Relaxed surfaces of WTa35N18 (P1)

Miller indices refer to the conventional cell with roughly a = 9.2 Å, b = 9.2 Å, c = 9.9 Å, alpha = 90.0°, beta = 90.0°, gamma = 120.0°. A slab's termination, or an adsorbate's site, needn't be the most stable one. Unless it was free, the lattice is the bulk crystal's, which may come from another functional.

A (110) slab (54 N, 105 Ta and 3 W atoms), relaxed in r2SCAN with the first 54 atoms held:
162
Lattice="9.8772 0 0 0.0032 15.8517 0 0 0 27.1491" pbc="T T F"
N 0.028 10.562 12.042
N 4.936 10.586 12.021
Ta 8.696 12.335 12.048
N 0.025 0.022 12.078
N 4.938 0.041 12.095
Ta 3.643 1.779 12.067
Ta 8.696 1.763 12.054
Ta 1.229 3.504 12.105
Ta 6.193 3.513 12.07
N 4.952 5.248 12.07
N 0.008 5.288 12.07
Ta 3.716 7.013 12.082
Ta 8.644 7.05 12.062
Ta 1.223 8.799 12.053
Ta 6.135 8.804 12.053
Ta 3.734 12.351 12.058
Ta 1.25 14.138 12.076
Ta 6.168 14.107 12.082
Ta 3.707 9.698 13.546
W 1.25 0.896 13.593
Ta 6.184 0.904 13.595
N 4.854 2.649 13.583
N 7.503 2.643 13.591
Ta 3.675 4.427 13.608
Ta 8.668 4.431 13.582
Ta 1.202 6.175 13.607
Ta 6.146 6.173 13.597
N 2.459 7.93 13.585
N 7.396 7.937 13.589
Ta 8.664 9.691 13.583
Ta 1.238 11.448 13.569
Ta 6.17 11.463 13.567
N 2.478 13.221 13.595
N 7.446 13.213 13.578
Ta 3.731 14.979 13.6
Ta 8.693 14.984 13.589
N 7.414 0.007 15.099
Ta 3.652 1.75 15.098
Ta 8.71 1.752 15.098
Ta 1.277 3.504 15.077
Ta 6.182 3.528 15.096
N 2.467 5.332 15.125
N 7.41 5.292 15.128
Ta 3.715 7.092 15.126
Ta 8.666 7.052 15.107
Ta 1.225 8.82 15.125
Ta 6.141 8.827 15.105
N 2.465 10.573 15.085
N 7.419 10.583 15.102
Ta 3.738 12.322 15.103
Ta 8.686 12.333 15.109
Ta 1.225 14.097 15.127
Ta 6.18 14.076 15.11
N 2.466 15.831 15.12
N 4.947 2.652 7.467
N 9.876 2.652 7.478
N 0.038 7.961 7.514
N 4.947 7.974 7.516
N 0.034 13.176 7.542
N 4.926 13.193 7.463
Ta 1.061 0.948 7.637
Ta 6.001 0.952 7.635
Ta 8.819 4.35 7.634
Ta 3.882 4.353 7.631
Ta 1.098 6.249 7.677
Ta 6.013 6.255 7.666
Ta 3.609 9.5 7.683
Ta 8.797 9.611 7.678
Ta 6.119 11.626 7.65
Ta 3.863 14.919 7.658
Ta 8.817 14.877 7.65
Ta 1.16 11.439 7.784
Ta 3.705 1.746 8.945
W 1.339 8.853 8.928
N 4.835 10.58 8.944
N 2.447 0.013 8.98
N 7.389 0 8.97
Ta 8.647 1.727 8.967
Ta 1.239 3.547 8.967
Ta 6.182 3.565 8.953
N 2.484 5.289 8.991
N 7.442 5.3 8.975
Ta 3.753 6.991 9.033
Ta 8.709 7.029 9.003
Ta 6.212 8.829 8.992
N 7.462 10.568 8.997
Ta 3.621 12.347 8.963
Ta 8.632 12.332 8.975
Ta 1.212 14.128 9.003
Ta 6.147 14.124 9.009
Ta 6.16 0.914 10.547
N 2.455 2.644 10.527
N 7.419 2.653 10.544
Ta 3.718 4.375 10.543
Ta 8.669 4.389 10.542
N 7.402 7.928 10.545
Ta 3.68 9.661 10.521
Ta 6.184 11.443 10.516
Ta 1.273 11.454 10.528
Ta 8.635 14.981 10.548
Ta 1.232 0.902 10.558
Ta 6.207 6.145 10.565
Ta 1.256 6.16 10.573
N 2.468 7.907 10.562
Ta 8.663 9.68 10.555
N 2.475 13.249 10.56
N 7.409 13.21 10.566
Ta 3.696 15.006 10.562
Ta 1.223 0.866 16.625
Ta 6.151 0.874 16.627
N 0.025 2.638 16.623
N 4.935 2.658 16.595
Ta 3.731 4.446 16.634
Ta 8.688 4.415 16.618
Ta 1.249 6.205 16.646
Ta 6.171 6.174 16.65
N 0.016 7.947 16.645
Ta 3.685 9.715 16.624
Ta 8.674 9.683 16.63
N 0.015 13.216 16.647
N 4.961 13.175 16.648
Ta 8.641 14.976 16.642
N 4.944 7.967 16.664
Ta 1.237 11.449 16.662
Ta 6.185 11.414 16.656
Ta 3.713 14.956 16.655
N 2.463 0.008 18.226
N 7.398 0 18.223
Ta 3.753 1.745 18.171
Ta 8.701 1.737 18.187
Ta 1.198 3.562 18.179
Ta 6.14 3.56 18.17
N 2.479 5.307 18.22
N 7.427 5.286 18.214
Ta 8.714 7.015 18.182
Ta 3.745 7.074 18.225
Ta 6.176 8.845 18.173
W 1.173 8.898 18.244
N 4.876 10.57 18.209
N 7.517 10.573 18.216
Ta 3.681 12.323 18.189
Ta 8.712 12.335 18.209
Ta 1.182 14.118 18.23
Ta 6.123 14.099 18.208
Ta 1.327 11.474 19.438
Ta 1.197 1.062 19.502
Ta 6.114 1.055 19.477
Ta 8.703 4.242 19.493
Ta 3.77 4.254 19.472
Ta 1.155 6.335 19.482
Ta 6.134 6.342 19.494
Ta 8.704 9.5 19.516
Ta 3.527 9.611 19.539
Ta 3.745 14.819 19.52
Ta 8.709 14.838 19.514
Ta 6.274 11.626 19.552
N 7.41 2.646 19.668
N 2.477 2.66 19.671
N 2.44 7.922 19.691
N 7.412 7.921 19.678
N 2.469 13.245 19.673
N 7.433 13.242 19.74

A (110) slab (54 N, 105 Ta and 3 W atoms), relaxed in r2SCAN with the first 54 atoms held:
162
Lattice="9.8772 0 0 0.0032 15.8517 0 0 0 27.1721" pbc="T T F"
Ta 3.707 9.698 12.021
Ta 1.238 11.448 12.044
Ta 6.17 11.463 12.042
W 1.25 0.896 12.068
Ta 6.184 0.904 12.07
N 4.854 2.649 12.057
N 7.503 2.643 12.066
Ta 3.675 4.427 12.083
Ta 8.668 4.431 12.057
Ta 1.202 6.175 12.081
Ta 6.146 6.173 12.072
N 2.459 7.93 12.06
N 7.396 7.937 12.064
Ta 8.664 9.691 12.058
N 2.478 13.221 12.07
N 7.446 13.213 12.053
Ta 3.731 14.979 12.074
Ta 8.693 14.984 12.063
N 7.414 0.007 13.574
Ta 3.652 1.75 13.573
Ta 8.71 1.752 13.572
Ta 1.277 3.504 13.551
Ta 6.182 3.528 13.571
N 2.467 5.332 13.6
N 7.41 5.292 13.603
Ta 3.715 7.092 13.6
Ta 8.666 7.052 13.582
Ta 1.225 8.82 13.6
Ta 6.141 8.827 13.58
N 2.465 10.573 13.56
N 7.419 10.583 13.577
Ta 3.738 12.322 13.578
Ta 8.686 12.333 13.584
Ta 1.225 14.097 13.602
Ta 6.18 14.076 13.585
N 2.466 15.831 13.594
Ta 1.223 0.877 15.099
Ta 6.135 0.882 15.098
N 0.029 2.64 15.088
N 4.937 2.664 15.067
Ta 3.734 4.429 15.104
Ta 8.697 4.413 15.094
Ta 1.25 6.216 15.121
Ta 6.169 6.185 15.128
N 0.029 7.951 15.124
N 4.942 7.97 15.14
Ta 3.647 9.709 15.112
Ta 8.7 9.693 15.1
Ta 6.197 11.442 15.116
N 0.012 13.217 15.115
N 4.955 13.177 15.116
Ta 3.72 14.942 15.128
Ta 8.648 14.979 15.108
Ta 1.232 11.434 15.151
N 2.465 0.01 7.462
N 7.424 0.025 7.486
N 2.438 5.286 7.482
N 7.416 5.286 7.478
N 4.805 10.576 7.455
N 7.518 10.573 7.466
Ta 3.756 1.596 7.649
Ta 6.121 9.04 7.594
Ta 8.734 12.173 7.645
Ta 3.9 12.315 7.635
Ta 1.219 14.242 7.644
Ta 8.69 1.627 7.67
Ta 1.169 3.687 7.687
Ta 6.136 3.686 7.659
Ta 3.713 6.869 7.685
Ta 8.689 6.902 7.663
Ta 6.159 14.279 7.691
W 1.001 8.84 7.849
N 2.454 2.642 8.926
N 7.386 7.937 8.927
Ta 6.179 11.487 8.949
N 2.474 13.232 8.94
Ta 1.19 0.918 8.968
Ta 6.12 0.915 8.988
N 7.414 2.656 8.961
Ta 3.754 4.368 8.968
Ta 8.704 4.388 8.982
Ta 1.187 6.188 9.007
Ta 6.12 6.193 8.956
N 2.5 7.911 8.971
Ta 3.653 9.697 8.957
Ta 8.706 9.654 8.987
Ta 1.237 11.456 8.963
N 7.438 13.22 8.962
Ta 8.728 14.947 8.954
Ta 3.741 15 9.003
N 0.031 0.016 10.535
Ta 3.623 1.788 10.543
Ta 8.683 1.76 10.524
Ta 6.199 3.512 10.541
N 4.949 5.256 10.535
N 9.877 5.292 10.541
Ta 8.627 7.052 10.54
Ta 1.216 8.786 10.537
Ta 6.132 8.813 10.493
N 0.018 10.571 10.527
N 4.934 10.589 10.494
Ta 3.727 12.348 10.494
Ta 8.694 12.356 10.528
Ta 1.257 14.12 10.539
N 4.938 0.045 10.564
Ta 1.223 3.48 10.587
Ta 3.7 7.023 10.558
Ta 6.189 14.103 10.553
N 2.458 0.006 16.621
N 7.399 0.009 16.611
Ta 3.689 1.764 16.59
Ta 8.649 1.755 16.612
Ta 1.257 3.543 16.601
Ta 6.194 3.544 16.596
N 2.485 5.304 16.621
N 7.441 5.295 16.605
Ta 3.725 7.047 16.639
Ta 8.681 7.058 16.634
W 1.287 8.803 16.628
Ta 6.211 8.842 16.643
N 4.848 10.568 16.622
N 7.495 10.57 16.615
Ta 8.645 12.35 16.612
Ta 1.216 14.109 16.639
Ta 6.172 14.098 16.629
Ta 3.679 12.357 16.663
Ta 1.224 0.919 18.198
Ta 6.169 0.92 18.182
N 2.473 2.652 18.174
N 7.414 2.651 18.166
Ta 3.724 4.379 18.188
Ta 8.662 4.381 18.182
Ta 1.253 6.195 18.211
Ta 6.195 6.184 18.2
N 2.499 7.911 18.198
N 7.423 7.933 18.192
Ta 3.659 9.671 18.18
Ta 8.678 9.657 18.186
Ta 1.272 11.476 18.152
Ta 6.179 11.45 18.159
N 7.404 13.193 18.213
N 2.443 13.25 18.209
Ta 3.689 14.975 18.216
Ta 8.634 14.952 18.211
Ta 3.877 1.712 19.501
Ta 8.8 1.718 19.513
Ta 1.075 3.588 19.509
Ta 6.022 3.583 19.505
Ta 8.807 6.973 19.528
Ta 5.968 8.845 19.493
Ta 1.087 8.874 19.471
Ta 3.856 12.283 19.499
Ta 8.855 12.263 19.499
Ta 1.064 14.182 19.539
Ta 6.003 14.171 19.516
Ta 3.873 6.954 19.554
N 0.037 10.565 19.642
N 4.942 10.586 19.625
N 4.955 0.019 19.677
N 9.864 0.019 19.68
N 0.004 5.283 19.67
N 4.955 5.281 19.678

A (1-10) slab (36 N, 70 Ta and 2 W atoms), relaxed in r2SCAN with the first 54 atoms held:
108
Lattice="9.1422 0 0 0.0049 9.8772 0 0 0 30.7672" pbc="T T F"
Ta 4.591 3.71 11.818
Ta 1.538 3.722 11.857
Ta 7.635 3.707 11.895
Ta 4.574 8.638 11.855
Ta 1.529 8.685 11.862
Ta 7.618 8.658 11.855
N 3.058 2.457 12.708
N 6.095 2.452 12.734
N 3.04 7.408 12.736
N 6.101 7.389 12.741
N 0.015 0.021 12.753
N 0.034 4.934 12.772
W 1.531 1.245 13.626
Ta 4.562 1.217 13.604
Ta 7.634 1.217 13.623
Ta 4.564 6.129 13.609
Ta 7.616 6.133 13.63
Ta 1.536 6.179 13.634
Ta 0.006 3.639 14.51
Ta 3.038 3.646 14.479
Ta 6.057 3.7 14.502
Ta 3.04 8.704 14.481
Ta 6.096 8.657 14.495
Ta 9.139 8.692 14.494
N 4.552 0.022 15.367
N 7.596 2.457 15.376
N 1.524 4.849 15.379
N 4.533 4.93 15.391
N 7.615 7.411 15.386
N 1.533 7.498 15.373
Ta 0.045 1.224 16.235
Ta 3.016 1.271 16.233
Ta 0.012 6.189 16.244
Ta 6.08 1.231 16.252
Ta 3.038 6.176 16.256
Ta 6.08 6.163 16.267
Ta 7.616 3.73 17.125
Ta 4.564 8.69 17.14
Ta 7.625 8.678 17.136
Ta 1.55 3.67 17.157
Ta 4.571 3.728 17.156
Ta 1.527 8.662 17.16
N 0.01 0.003 18.019
N 6.108 2.471 18.025
N 0.013 4.947 17.979
N 3.072 7.404 18.02
N 6.093 7.439 18.017
N 3.067 2.461 18.061
Ta 1.548 1.197 18.905
Ta 4.588 1.244 18.943
Ta 7.64 1.217 18.9
Ta 1.541 6.141 18.903
Ta 4.598 6.162 18.912
Ta 7.625 6.172 18.879
N 3.032 2.274 7.588
N 6.111 5.167 7.585
N 3.026 7.206 7.586
Ta 1.556 1.247 8.398
Ta 4.561 1.338 8.425
Ta 7.633 6.117 8.41
Ta 1.574 6.175 8.407
Ta 4.592 6.193 8.35
Ta 7.578 1.128 8.46
Ta 3.016 3.718 9.133
Ta 6.136 3.699 9.092
Ta 3.043 8.654 9.082
Ta 9.118 3.878 9.331
Ta 6.122 8.615 9.262
Ta 9.139 8.821 9.279
N 4.591 4.901 10.03
N 1.51 2.48 10.071
N 7.635 2.478 10.082
N 1.514 7.443 10.061
N 7.671 7.417 10.1
N 4.57 9.827 10.051
Ta 3.048 1.181 10.986
Ta 6.117 1.181 10.983
Ta 0.002 1.274 11.044
Ta 3.044 6.148 10.972
Ta 6.135 6.114 10.988
Ta 0.009 6.206 11.043
Ta 0.024 3.691 19.77
Ta 3.062 3.736 19.789
Ta 6.131 3.753 19.767
Ta 0.021 8.636 19.784
Ta 3.048 8.679 19.758
Ta 6.108 8.659 19.788
N 1.538 7.388 20.649
N 4.583 0.005 20.682
N 1.534 2.425 20.675
N 7.639 2.436 20.655
N 4.617 4.95 20.702
N 7.639 7.378 20.687
W 6.138 1.182 21.426
Ta 3.053 1.208 21.527
Ta 3.071 6.163 21.474
Ta 0.054 6.104 21.621
Ta 0.002 1.197 21.678
Ta 6.142 6.166 21.663
Ta 4.637 3.481 22.223
Ta 7.641 3.746 22.344
Ta 1.573 3.771 22.348
Ta 4.595 8.526 22.325
Ta 1.55 8.735 22.334
Ta 7.607 8.679 22.394
N 0.012 4.711 23.162
N 6.133 7.598 23.176
N 0.014 9.676 23.174

A (001) slab (36 N, 70 Ta and 2 W atoms), relaxed in r2SCAN with the first 57 atoms held:
108
Lattice="9.1422 0 0 4.5653 7.9258 0 0 0 34.6708" pbc="T T F"
N 4.58 2.643 12.4
N 9.122 5.294 12.419
N 4.585 7.908 12.418
Ta 9.159 1.718 13.64
Ta 3.068 1.762 13.614
Ta 6.119 1.756 13.594
Ta 4.615 4.426 13.621
Ta 10.651 4.409 13.628
W 6.101 7.035 13.642
Ta 12.204 7.038 13.614
Ta 9.132 7.057 13.614
Ta 7.587 4.429 13.668
N 3.063 0.027 14.854
N 6.099 0.001 14.85
N 1.536 2.636 14.868
N 7.637 2.6 14.858
N 12.166 5.285 14.854
Ta 4.577 6.15 16.036
Ta 7.608 6.182 16.043
Ta 7.64 0.84 16.105
Ta 1.542 0.878 16.12
Ta 4.596 0.917 16.108
Ta 3.044 3.536 16.127
Ta 6.12 3.504 16.067
Ta 9.142 3.504 16.124
Ta 10.628 6.159 16.098
N 6.094 5.281 17.246
N 4.583 2.681 17.344
N 9.104 5.269 17.327
N 4.604 7.888 17.331
Ta 6.111 1.758 18.537
Ta 12.187 7.031 18.53
Ta 9.134 7.051 18.526
Ta 9.168 1.748 18.558
Ta 3.053 1.782 18.569
Ta 4.583 4.417 18.586
Ta 7.609 4.404 18.573
Ta 10.651 4.393 18.56
Ta 6.106 7.027 18.576
N 7.642 2.64 19.801
N 10.663 2.643 19.836
N 3.043 5.274 19.808
N 7.61 7.924 19.805
N 10.671 7.919 19.787
N 6.104 5.287 19.895
Ta 4.579 0.879 21.036
Ta 1.534 0.872 21.082
Ta 7.623 0.879 21.056
Ta 3.053 3.523 21.075
Ta 6.097 3.499 21.059
Ta 9.134 3.519 21.087
Ta 4.567 6.165 21.089
Ta 7.61 6.179 21.101
Ta 10.666 6.165 21.054
N 4.585 2.641 22.277
N 9.127 5.292 22.296
N 4.59 7.906 22.296
N 0.005 0.003 7.748
N 9.146 5.276 7.698
Ta 9.158 1.719 8.745
Ta 7.641 4.411 8.669
Ta 10.633 4.408 8.679
Ta 9.132 7.008 8.68
Ta 6.073 7.052 8.746
Ta 12.222 7.051 8.747
Ta 3.095 1.801 8.799
Ta 6.042 1.787 8.779
Ta 4.558 4.342 8.774
N 1.522 2.641 9.991
N 7.625 2.636 9.952
N 3.05 5.281 9.966
N 6.094 5.278 9.956
N 7.619 7.916 9.965
N 10.665 7.919 9.957
Ta 1.531 0.859 11.2
Ta 4.577 0.887 11.17
Ta 7.629 0.873 11.184
Ta 3.06 3.526 11.186
Ta 6.078 3.506 11.151
Ta 9.129 3.523 11.188
Ta 4.582 6.171 11.19
Ta 7.612 6.151 11.177
Ta 10.659 6.157 11.171
Ta 9.152 1.712 23.499
Ta 3.092 1.772 23.501
Ta 6.116 1.77 23.491
Ta 4.583 4.423 23.507
Ta 7.587 4.421 23.548
Ta 10.64 4.427 23.512
W 6.099 7.048 23.528
Ta 9.128 7.044 23.511
Ta 12.206 7.04 23.489
N 3.061 0.008 24.703
N 6.111 0 24.714
N 1.518 2.634 24.698
N 7.626 2.623 24.707
N 3.062 5.299 24.72
Ta 1.52 0.884 25.859
Ta 7.622 0.882 25.916
Ta 3.05 3.494 25.947
Ta 9.15 3.557 25.879
Ta 10.674 6.155 25.921
Ta 4.647 6.253 25.886
Ta 4.596 0.915 25.987
Ta 7.637 6.145 25.969
Ta 6.11 3.519 26.091
N 4.529 2.665 26.95
N 6.077 5.344 26.891
